Relaxed point defects in MgGa2S4 (I-4)

Each is one defect in a periodic cell, named by the atoms that it adds and removes. Nearby atoms may have rearranged, and its site needn't be the most stable one. Unless it was free, the lattice is the bulk crystal's, which may come from another functional.

One interstitial H atom (Ga16HMg8S32, charge +1), loosely relaxed in r2SCAN:
57
Lattice="-11.039 0 0 0 -11.039 0 -5.5195 -5.5195 10.217" pbc="T T T"
Mg -5.476 -11.046 0.023
Ga -2.768 -8.275 0.033
Mg -11.012 -5.489 0.012
Ga -2.768 -2.766 0.009
S -9.715 -9.443 1.207
S -6.96 -1.45 1.335
S -4.076 -9.563 1.388
S -1.413 -6.967 1.353
S -6.956 -6.937 1.357
S -9.573 -4.041 1.358
S -4.085 -4.047 1.362
S -1.46 -1.468 1.375
H -8.87 -10.133 2.045
Ga -5.517 -8.251 2.569
Ga -11.023 -2.751 2.555
Ga -5.532 -2.752 2.56
Ga -11.128 -8.177 2.72
S -4.241 -12.334 3.748
S -9.738 -12.316 3.751
S -12.351 -9.72 3.796
S -6.852 -9.675 3.769
S -9.709 -6.821 3.811
S -4.23 -6.816 3.775
S -12.314 -4.187 3.764
S -6.826 -4.191 3.764
Mg -8.273 -13.775 5.103
Mg -2.762 -13.779 5.08
Ga -11.028 -11.035 5.145
Ga -5.545 -11.04 5.099
Mg -2.784 -8.254 5.14
Ga -11.029 -5.476 5.141
Ga -5.519 -5.484 5.12
Mg -8.259 -8.255 5.207
S -4.233 -9.731 6.446
S -12.365 -12.335 6.457
S -6.835 -12.334 6.464
S -9.719 -9.742 6.492
S -12.342 -6.802 6.461
S -6.81 -6.775 6.499
S -9.709 -4.181 6.472
S -4.187 -4.189 6.456
Ga -13.809 -11.014 7.628
Ga -13.793 -5.501 7.639
Ga -8.27 -11.046 7.683
Ga -8.275 -5.482 7.675
S -15.097 -12.472 8.849
S -12.508 -9.594 8.85
S -12.458 -15.135 8.867
S -6.974 -15.086 8.896
S -9.568 -12.479 8.895
S -6.98 -9.596 8.884
S -15.07 -6.958 8.85
S -9.557 -6.945 8.871
Ga -13.649 -13.676 10.093
Mg -5.613 -5.646 10.126
Mg -11.022 -11.003 10.203
Ga -13.785 -8.277 10.205

One interstitial H atom (Ga16HMg8S32, charge -1), loosely relaxed in r2SCAN:
57
Lattice="-11.039 0 0 0 -11.039 0 -5.5195 -5.5195 10.217" pbc="T T T"
Ga -8.308 -8.212 0.006
Ga -8.207 -2.722 0.038
Mg -11.013 -11.021 0.06
Mg -11.092 -5.311 0.112
S -4.067 -9.563 1.317
S -6.929 -6.954 1.338
S -1.423 -7 1.338
H -1.089 -4.182 1.275
S -4.044 -4.03 1.288
S -6.868 -1.397 1.341
S -1.507 -1.391 1.29
S -9.567 -9.538 1.38
S -9.367 -4.075 1.394
Ga -11.338 -3.128 2.23
Ga -5.495 -8.264 2.535
Ga -5.441 -2.729 2.526
Ga -11.048 -8.27 2.575
S -9.965 -12.523 3.638
S -6.754 -4.163 3.729
S -4.17 -12.345 3.785
S -12.356 -9.706 3.763
S -6.793 -9.694 3.75
S -9.773 -6.824 3.807
S -4.199 -6.83 3.753
S -12.441 -4.255 3.952
Mg -8.359 -2.73 4.945
Ga -11.053 -11.129 5.02
Ga -5.506 -11.032 5.092
Mg -13.78 -8.261 5.126
Mg -8.279 -8.28 5.104
Ga -5.494 -5.491 5.085
Mg -13.807 -13.774 5.22
Ga -11.059 -5.513 5.189
S -6.868 -12.368 6.353
S -9.726 -9.804 6.36
S -6.817 -6.797 6.41
S -9.669 -4.202 6.444
S -12.372 -12.299 6.511
S -4.202 -9.724 6.45
S -12.358 -6.837 6.538
S -4.23 -4.226 6.51
Ga -8.269 -11.055 7.586
Ga -8.233 -5.496 7.641
Ga -13.807 -10.991 7.701
Ga -13.814 -5.519 7.694
S -6.98 -9.557 8.7
S -9.567 -6.935 8.791
S -12.538 -15.075 8.874
S -6.939 -15.113 8.871
S -9.541 -12.466 8.859
S -15.141 -12.375 8.934
S -12.464 -9.555 8.858
S -15.085 -6.951 8.93
Ga -8.231 -8.263 10.133
Mg -11 -5.481 10.147
Ga -8.241 -13.792 10.201
Mg -11.013 -11.016 10.19

One interstitial H atom (Ga16HMg8S32, atomic moments summing to 0.6 μB), loosely relaxed in r2SCAN:
57
Lattice="-11.039 0 0 0 -11.039 0 -5.5195 -5.5195 10.217" pbc="T T T"
Ga -2.784 -8.266 0.02
Ga -8.262 -2.746 0
Mg -10.981 -5.573 0.051
S -9.818 -9.365 1.211
S -6.893 -6.905 1.346
S -6.944 -1.424 1.333
S -1.446 -1.439 1.348
S -4.089 -9.567 1.365
S -1.48 -6.973 1.372
S -9.586 -4.017 1.367
S -4.069 -4.015 1.359
H -9.041 -10.079 2.042
Ga -5.499 -8.215 2.555
Ga -11.04 -2.724 2.558
Ga -5.511 -2.723 2.562
Ga -11.273 -8.318 2.739
S -9.774 -12.28 3.762
S -4.228 -12.323 3.78
S -6.825 -9.656 3.765
S -9.801 -6.886 3.762
S -4.201 -6.816 3.802
S -12.327 -4.16 3.773
S -6.803 -4.17 3.76
S -12.521 -9.782 3.933
Mg -13.796 -13.767 5.129
Mg -8.276 -13.751 5.062
Ga -5.543 -11.016 5.119
Mg -8.285 -8.238 5.146
Ga -11.033 -5.511 5.096
Ga -5.504 -5.478 5.117
Ga -11.077 -11.022 5.186
Mg -2.857 -8.264 5.237
S -6.846 -12.333 6.448
S -12.327 -6.841 6.431
S -9.669 -4.213 6.387
S -12.362 -12.338 6.514
S -9.705 -9.731 6.483
S -4.281 -9.743 6.536
S -6.809 -6.791 6.466
S -4.169 -4.209 6.473
Ga -13.704 -5.493 7.629
Ga -8.268 -5.494 7.642
Ga -13.826 -11.035 7.69
Ga -8.262 -11.039 7.682
S -12.224 -15.136 8.614
S -6.996 -15.086 8.869
S -15.022 -12.503 8.916
S -9.578 -12.464 8.875
S -12.505 -9.572 8.858
S -6.951 -9.636 8.916
S -9.535 -6.96 8.853
S -15.026 -6.897 8.873
Ga -13.509 -13.862 10.093
Mg -5.581 -5.571 10.143
Mg -11.007 -10.982 10.212
Ga -8.254 -8.281 10.213
Mg -10.998 -5.516 10.177
